Relaxed structures from a DFT study of Ir on Ru's site at the coherent twin boundary on (10-12) in Ru (P63/mmc)

They can include metastable forms and reference structures, such as a clean host or a free molecule. Learned potentials proposed many of the starting structures, and made any amorphous part.

A guest at one site (IrRu263), relaxed in r2SCAN:
264
Lattice="8.1128 -6.3332 0 8.1128 6.3332 0 0 0 34.8499" pbc="T T T"
Ru 2.707 -0.4 0.459
Ru 5.408 -0.397 0.46
Ru 8.113 -0.393 0.461
Ru 10.817 -0.397 0.46
Ru 13.519 -0.4 0.459
Ru 8.113 5.924 0.457
Ru 5.403 -4.147 0.979
Ir 8.113 -4.148 0.979
Ru 10.823 -4.147 0.979
Ru 5.407 2.186 0.98
Ru 8.113 2.186 0.98
Ru 10.819 2.186 0.98
Ru 4.056 -2.138 2.018
Ru 6.756 -2.13 2.022
Ru 9.47 -2.13 2.022
Ru 12.17 -2.138 2.018
Ru 6.76 4.193 2.017
Ru 9.466 4.193 2.017
Ru 1.355 0.451 2.562
Ru 4.056 0.454 2.558
Ru 6.759 0.456 2.558
Ru 9.467 0.456 2.558
Ru 12.169 0.454 2.558
Ru 14.871 0.451 2.562
Ru 5.406 -3.859 3.62
Ru 8.113 -3.859 3.626
Ru 10.819 -3.859 3.62
Ru 5.408 2.474 3.617
Ru 8.113 2.473 3.616
Ru 10.817 2.474 3.617
Ru 2.703 -1.269 4.109
Ru 5.407 -1.27 4.111
Ru 8.113 -1.269 4.113
Ru 10.819 -1.27 4.111
Ru 13.523 -1.269 4.109
Ru 8.113 5.062 4.111
Ru 1.353 0.719 5.19
Ru 4.057 0.719 5.19
Ru 6.761 0.719 5.19
Ru 9.465 0.719 5.19
Ru 12.169 0.719 5.19
Ru 14.873 0.719 5.19
Ru 4.058 -3.034 5.722
Ru 6.761 -3.034 5.723
Ru 9.465 -3.034 5.723
Ru 12.168 -3.034 5.722
Ru 6.761 3.3 5.722
Ru 9.465 3.3 5.722
Ru 2.705 -1.036 6.689
Ru 5.409 -1.036 6.69
Ru 8.113 -1.035 6.691
Ru 10.817 -1.036 6.69
Ru 13.521 -1.036 6.689
Ru 8.113 5.297 6.69
Ru 8.113 -4.641 7.331
Ru 2.704 1.693 7.331
Ru 5.409 1.694 7.332
Ru 8.113 1.694 7.332
Ru 10.817 1.694 7.332
Ru 13.521 1.693 7.331
Ru 4.057 -2.748 8.641
Ru 6.761 -2.748 8.641
Ru 9.465 -2.748 8.641
Ru 12.169 -2.748 8.641
Ru 1.352 -0.16 8.64
Ru 4.056 -0.159 8.641
Ru 6.761 -0.159 8.641
Ru 9.465 -0.159 8.641
Ru 12.169 -0.159 8.641
Ru 14.873 -0.16 8.64
Ru 6.761 3.585 8.64
Ru 9.465 3.585 8.64
Ru 8.113 -4.64 9.95
Ru 2.704 1.693 9.95
Ru 5.408 1.693 9.95
Ru 8.113 1.693 9.95
Ru 10.817 1.693 9.95
Ru 13.521 1.693 9.95
Ru 2.704 -1.036 10.591
Ru 5.409 -1.036 10.591
Ru 8.113 -1.036 10.591
Ru 10.817 -1.036 10.591
Ru 13.521 -1.036 10.591
Ru 8.113 5.297 10.591
Ru 4.056 -3.034 11.56
Ru 6.761 -3.034 11.56
Ru 9.465 -3.034 11.56
Ru 12.169 -3.034 11.56
Ru 6.761 3.3 11.56
Ru 9.465 3.3 11.56
Ru 1.352 0.718 12.091
Ru 4.056 0.718 12.091
Ru 6.761 0.719 12.091
Ru 9.465 0.719 12.091
Ru 12.169 0.718 12.091
Ru 14.874 0.718 12.091
Ru 2.704 -1.271 13.17
Ru 5.409 -1.271 13.17
Ru 8.113 -1.271 13.17
Ru 10.817 -1.271 13.17
Ru 13.521 -1.271 13.17
Ru 8.113 5.062 13.17
Ru 5.409 -3.86 13.664
Ru 8.113 -3.86 13.664
Ru 10.817 -3.86 13.664
Ru 5.408 2.473 13.664
Ru 8.113 2.473 13.664
Ru 10.817 2.473 13.664
Ru 1.352 0.454 14.722
Ru 4.056 0.454 14.722
Ru 6.761 0.454 14.722
Ru 9.465 0.454 14.722
Ru 12.169 0.454 14.722
Ru 14.874 0.454 14.722
Ru 4.056 -2.139 15.263
Ru 6.761 -2.139 15.262
Ru 9.465 -2.139 15.262
Ru 12.169 -2.139 15.263
Ru 6.761 4.194 15.263
Ru 9.465 4.194 15.263
Ru 5.409 -4.147 16.3
Ru 8.113 -4.147 16.3
Ru 10.817 -4.147 16.3
Ru 5.409 2.186 16.3
Ru 8.113 2.186 16.3
Ru 10.817 2.186 16.3
Ru 2.704 -0.398 16.819
Ru 5.409 -0.398 16.819
Ru 8.113 -0.398 16.819
Ru 10.817 -0.398 16.819
Ru 13.521 -0.398 16.819
Ru 8.113 5.936 16.819
Ru 4.056 -2.418 17.886
Ru 6.761 -2.418 17.886
Ru 9.465 -2.418 17.886
Ru 12.169 -2.418 17.886
Ru 6.761 3.915 17.886
Ru 9.465 3.915 17.886
Ru 6.761 -5.002 18.405
Ru 9.465 -5.002 18.405
Ru 4.056 1.332 18.405
Ru 6.761 1.332 18.405
Ru 9.465 1.332 18.405
Ru 12.169 1.332 18.405
Ru 2.704 -0.677 19.442
Ru 5.409 -0.677 19.442
Ru 8.113 -0.677 19.442
Ru 10.817 -0.677 19.442
Ru 13.521 -0.677 19.442
Ru 8.113 5.657 19.442
Ru 5.409 -3.269 19.983
Ru 8.113 -3.269 19.983
Ru 10.817 -3.269 19.983
Ru 5.409 3.064 19.983
Ru 8.113 3.064 19.983
Ru 10.817 3.064 19.983
Ru 1.352 1.045 21.04
Ru 4.056 1.045 21.04
Ru 6.761 1.045 21.04
Ru 9.465 1.045 21.04
Ru 12.169 1.045 21.04
Ru 14.874 1.045 21.04
Ru 4.056 -1.544 21.535
Ru 6.761 -1.544 21.535
Ru 9.465 -1.544 21.535
Ru 12.169 -1.544 21.535
Ru 6.761 4.789 21.535
Ru 9.465 4.789 21.535
Ru 5.409 -3.534 22.613
Ru 8.113 -3.534 22.613
Ru 10.817 -3.534 22.613
Ru 5.409 2.8 22.613
Ru 8.113 2.8 22.613
Ru 10.817 2.8 22.613
Ru 8.113 -6.115 23.144
Ru 2.704 0.219 23.145
Ru 5.409 0.218 23.145
Ru 8.113 0.219 23.145
Ru 10.817 0.218 23.145
Ru 13.521 0.219 23.145
Ru 4.057 -1.779 24.113
Ru 6.761 -1.779 24.113
Ru 9.465 -1.779 24.113
Ru 12.169 -1.779 24.113
Ru 6.761 4.554 24.113
Ru 9.465 4.554 24.113
Ru 6.761 -4.509 24.755
Ru 9.465 -4.509 24.755
Ru 4.056 1.824 24.755
Ru 6.761 1.824 24.755
Ru 9.465 1.824 24.755
Ru 12.169 1.824 24.755
Ru 5.409 -2.656 26.064
Ru 8.113 -2.656 26.064
Ru 10.817 -2.656 26.064
Ru 2.704 -0.067 26.064
Ru 5.408 -0.067 26.064
Ru 8.113 -0.067 26.065
Ru 10.817 -0.067 26.064
Ru 13.521 -0.067 26.064
Ru 5.409 3.677 26.063
Ru 8.113 3.677 26.063
Ru 10.817 3.677 26.063
Ru 8.113 6.266 26.064
Ru 6.761 -4.509 27.373
Ru 9.465 -4.509 27.373
Ru 4.056 1.825 27.373
Ru 6.761 1.825 27.373
Ru 9.465 1.825 27.373
Ru 12.169 1.825 27.373
Ru 4.057 -1.78 28.014
Ru 6.761 -1.779 28.014
Ru 9.465 -1.779 28.014
Ru 12.169 -1.78 28.014
Ru 6.761 4.553 28.014
Ru 9.465 4.553 28.014
Ru 8.113 -6.115 28.983
Ru 2.704 0.218 28.982
Ru 5.408 0.218 28.983
Ru 8.113 0.218 28.983
Ru 10.817 0.218 28.983
Ru 13.522 0.218 28.982
Ru 5.408 -3.535 29.515
Ru 8.113 -3.534 29.514
Ru 10.818 -3.535 29.515
Ru 5.409 2.799 29.514
Ru 8.113 2.799 29.515
Ru 10.817 2.799 29.514
Ru 4.057 -1.544 30.594
Ru 6.761 -1.544 30.593
Ru 9.465 -1.544 30.593
Ru 12.169 -1.544 30.594
Ru 6.761 4.789 30.593
Ru 9.465 4.789 30.593
Ru 1.354 1.045 31.087
Ru 4.056 1.046 31.087
Ru 6.761 1.044 31.088
Ru 9.465 1.044 31.088
Ru 12.169 1.046 31.087
Ru 14.872 1.045 31.087
Ru 5.408 -3.27 32.144
Ru 8.113 -3.27 32.141
Ru 10.817 -3.27 32.144
Ru 5.409 3.063 32.145
Ru 8.113 3.063 32.146
Ru 10.817 3.063 32.145
Ru 2.706 -0.677 32.685
Ru 5.41 -0.678 32.688
Ru 8.113 -0.677 32.686
Ru 10.816 -0.678 32.688
Ru 13.52 -0.677 32.685
Ru 8.113 5.654 32.684
Ru 6.756 -5.006 33.715
Ru 9.47 -5.006 33.715
Ru 4.058 1.331 33.723
Ru 6.761 1.332 33.724
Ru 9.465 1.332 33.724
Ru 12.168 1.331 33.723
Ru 4.056 -2.418 34.243
Ru 6.758 -2.414 34.24
Ru 9.468 -2.414 34.24
Ru 12.169 -2.418 34.243
Ru 6.761 3.914 34.244
Ru 9.465 3.914 34.244

A guest at one site (IrRu263), relaxed in r2SCAN:
264
Lattice="8.1128 -6.3332 0 8.1128 6.3332 0 0 0 34.8499" pbc="T T T"
Ru 2.706 -0.398 0.46
Ru 5.403 -0.398 0.461
Ir 8.113 -0.399 0.459
Ru 10.823 -0.398 0.461
Ru 13.519 -0.398 0.46
Ru 8.113 5.935 0.46
Ru 8.113 -4.151 0.979
Ru 5.409 -4.148 0.98
Ru 10.817 -4.148 0.98
Ru 5.407 2.189 0.981
Ru 8.113 2.197 0.983
Ru 10.819 2.189 0.981
Ru 4.057 -2.138 2.018
Ru 6.758 -2.142 2.021
Ru 9.468 -2.142 2.021
Ru 12.169 -2.138 2.018
Ru 6.761 4.197 2.017
Ru 9.465 4.197 2.017
Ru 1.352 0.454 2.558
Ru 4.055 0.455 2.559
Ru 6.756 0.459 2.568
Ru 9.469 0.459 2.568
Ru 12.17 0.455 2.559
Ru 14.873 0.454 2.558
Ru 5.41 -3.859 3.615
Ru 8.113 -3.861 3.616
Ru 10.816 -3.859 3.615
Ru 5.407 2.473 3.617
Ru 8.113 2.476 3.618
Ru 10.818 2.473 3.617
Ru 2.704 -1.271 4.111
Ru 5.408 -1.271 4.112
Ru 8.113 -1.272 4.115
Ru 10.817 -1.271 4.112
Ru 13.522 -1.271 4.111
Ru 8.113 5.063 4.111
Ru 1.352 0.719 5.19
Ru 4.056 0.718 5.191
Ru 6.759 0.719 5.191
Ru 9.466 0.719 5.191
Ru 12.169 0.718 5.191
Ru 14.874 0.719 5.19
Ru 4.056 -3.033 5.721
Ru 6.761 -3.033 5.721
Ru 9.465 -3.033 5.721
Ru 12.169 -3.033 5.721
Ru 6.761 3.301 5.722
Ru 9.465 3.301 5.722
Ru 2.704 -1.035 6.691
Ru 5.408 -1.035 6.69
Ru 8.113 -1.036 6.691
Ru 10.817 -1.035 6.69
Ru 13.522 -1.035 6.691
Ru 8.113 5.299 6.69
Ru 8.113 -4.64 7.331
Ru 2.704 1.693 7.331
Ru 5.409 1.694 7.331
Ru 8.113 1.693 7.331
Ru 10.817 1.694 7.331
Ru 13.521 1.693 7.331
Ru 4.057 -2.748 8.641
Ru 6.761 -2.748 8.64
Ru 9.465 -2.748 8.64
Ru 12.169 -2.748 8.641
Ru 1.353 -0.159 8.641
Ru 4.056 -0.159 8.641
Ru 6.761 -0.159 8.641
Ru 9.465 -0.159 8.641
Ru 12.17 -0.159 8.641
Ru 14.873 -0.159 8.641
Ru 6.761 3.586 8.641
Ru 9.465 3.586 8.641
Ru 8.113 -4.639 9.949
Ru 2.704 1.694 9.949
Ru 5.408 1.694 9.95
Ru 8.113 1.694 9.95
Ru 10.817 1.694 9.95
Ru 13.522 1.694 9.949
Ru 2.704 -1.036 10.591
Ru 5.409 -1.036 10.591
Ru 8.113 -1.036 10.591
Ru 10.817 -1.036 10.591
Ru 13.521 -1.036 10.591
Ru 8.113 5.297 10.591
Ru 4.057 -3.034 11.56
Ru 6.761 -3.034 11.56
Ru 9.465 -3.034 11.56
Ru 12.169 -3.034 11.56
Ru 6.761 3.3 11.56
Ru 9.465 3.3 11.56
Ru 1.352 0.718 12.091
Ru 4.056 0.718 12.091
Ru 6.761 0.718 12.091
Ru 9.465 0.718 12.091
Ru 12.169 0.718 12.091
Ru 14.874 0.718 12.091
Ru 2.704 -1.271 13.17
Ru 5.409 -1.271 13.17
Ru 8.113 -1.271 13.17
Ru 10.817 -1.271 13.17
Ru 13.521 -1.271 13.17
Ru 8.113 5.062 13.17
Ru 5.409 -3.86 13.664
Ru 8.113 -3.86 13.664
Ru 10.817 -3.86 13.664
Ru 5.409 2.473 13.664
Ru 8.113 2.473 13.664
Ru 10.817 2.473 13.664
Ru 1.352 0.454 14.722
Ru 4.056 0.454 14.722
Ru 6.761 0.454 14.722
Ru 9.465 0.454 14.722
Ru 12.169 0.454 14.722
Ru 14.874 0.454 14.722
Ru 4.056 -2.139 15.263
Ru 6.761 -2.139 15.262
Ru 9.465 -2.139 15.262
Ru 12.169 -2.139 15.263
Ru 6.761 4.194 15.263
Ru 9.465 4.194 15.263
Ru 5.409 -4.147 16.3
Ru 8.113 -4.147 16.3
Ru 10.817 -4.147 16.3
Ru 5.409 2.186 16.3
Ru 8.113 2.186 16.3
Ru 10.817 2.186 16.3
Ru 2.704 -0.398 16.819
Ru 5.409 -0.398 16.819
Ru 8.113 -0.398 16.819
Ru 10.817 -0.398 16.819
Ru 13.521 -0.398 16.819
Ru 8.113 5.935 16.819
Ru 4.056 -2.418 17.886
Ru 6.761 -2.418 17.886
Ru 9.465 -2.418 17.886
Ru 12.169 -2.418 17.886
Ru 6.761 3.915 17.886
Ru 9.465 3.915 17.886
Ru 6.761 -5.002 18.405
Ru 9.465 -5.002 18.405
Ru 4.056 1.331 18.405
Ru 6.761 1.331 18.405
Ru 9.465 1.331 18.405
Ru 12.169 1.331 18.405
Ru 2.704 -0.677 19.442
Ru 5.409 -0.677 19.442
Ru 8.113 -0.677 19.442
Ru 10.817 -0.677 19.442
Ru 13.521 -0.677 19.442
Ru 8.113 5.656 19.442
Ru 5.409 -3.27 19.983
Ru 8.113 -3.27 19.983
Ru 10.817 -3.27 19.983
Ru 5.409 3.064 19.983
Ru 8.113 3.064 19.983
Ru 10.817 3.064 19.983
Ru 1.352 1.045 21.04
Ru 4.056 1.045 21.04
Ru 6.761 1.045 21.04
Ru 9.465 1.045 21.04
Ru 12.169 1.045 21.04
Ru 14.873 1.045 21.04
Ru 4.056 -1.544 21.534
Ru 6.761 -1.544 21.534
Ru 9.465 -1.544 21.534
Ru 12.169 -1.544 21.534
Ru 6.761 4.789 21.534
Ru 9.465 4.789 21.534
Ru 5.409 -3.534 22.613
Ru 8.113 -3.534 22.613
Ru 10.817 -3.534 22.613
Ru 5.409 2.799 22.613
Ru 8.113 2.799 22.613
Ru 10.817 2.799 22.613
Ru 8.113 -6.115 23.145
Ru 2.704 0.218 23.145
Ru 5.409 0.218 23.145
Ru 8.113 0.218 23.145
Ru 10.817 0.218 23.145
Ru 13.521 0.218 23.145
Ru 4.056 -1.779 24.113
Ru 6.761 -1.779 24.113
Ru 9.465 -1.779 24.113
Ru 12.169 -1.779 24.113
Ru 6.761 4.554 24.113
Ru 9.465 4.554 24.113
Ru 6.761 -4.509 24.755
Ru 9.465 -4.509 24.755
Ru 4.057 1.824 24.754
Ru 6.761 1.824 24.755
Ru 9.465 1.824 24.755
Ru 12.169 1.824 24.754
Ru 5.409 -2.657 26.064
Ru 8.113 -2.657 26.063
Ru 10.817 -2.657 26.064
Ru 2.704 -0.067 26.064
Ru 5.409 -0.067 26.064
Ru 8.113 -0.067 26.064
Ru 10.817 -0.067 26.064
Ru 13.521 -0.067 26.064
Ru 5.408 3.677 26.064
Ru 8.113 3.677 26.064
Ru 10.817 3.677 26.064
Ru 8.113 6.266 26.064
Ru 6.761 -4.509 27.373
Ru 9.465 -4.509 27.373
Ru 4.056 1.824 27.373
Ru 6.761 1.825 27.374
Ru 9.465 1.825 27.374
Ru 12.169 1.824 27.373
Ru 4.057 -1.78 28.014
Ru 6.761 -1.78 28.014
Ru 9.465 -1.78 28.014
Ru 12.169 -1.78 28.014
Ru 6.76 4.553 28.014
Ru 9.465 4.553 28.014
Ru 8.113 -6.116 28.983
Ru 2.704 0.217 28.982
Ru 5.409 0.218 28.983
Ru 8.113 0.218 28.983
Ru 10.817 0.218 28.983
Ru 13.522 0.217 28.982
Ru 5.408 -3.534 29.514
Ru 8.113 -3.535 29.513
Ru 10.817 -3.534 29.514
Ru 5.408 2.799 29.515
Ru 8.113 2.8 29.514
Ru 10.817 2.799 29.515
Ru 4.057 -1.544 30.592
Ru 6.761 -1.543 30.592
Ru 9.465 -1.543 30.592
Ru 12.169 -1.544 30.592
Ru 6.761 4.789 30.593
Ru 9.465 4.789 30.593
Ru 1.353 1.044 31.087
Ru 4.056 1.045 31.087
Ru 6.76 1.045 31.087
Ru 9.465 1.045 31.087
Ru 12.17 1.045 31.087
Ru 14.873 1.044 31.087
Ru 5.407 -3.271 32.146
Ru 8.113 -3.273 32.143
Ru 10.818 -3.271 32.146
Ru 5.41 3.062 32.147
Ru 8.113 3.064 32.145
Ru 10.816 3.062 32.147
Ru 2.704 -0.677 32.686
Ru 5.406 -0.677 32.683
Ru 8.113 -0.679 32.676
Ru 10.82 -0.677 32.683
Ru 13.521 -0.677 32.686
Ru 8.113 5.657 32.686
Ru 6.759 -5.002 33.724
Ru 9.466 -5.002 33.724
Ru 4.056 1.332 33.724
Ru 6.759 1.336 33.721
Ru 9.467 1.336 33.721
Ru 12.169 1.332 33.724
Ru 4.056 -2.418 34.243
Ru 6.756 -2.425 34.239
Ru 9.47 -2.425 34.239
Ru 12.17 -2.418 34.243
Ru 6.76 3.917 34.244
Ru 9.466 3.917 34.244
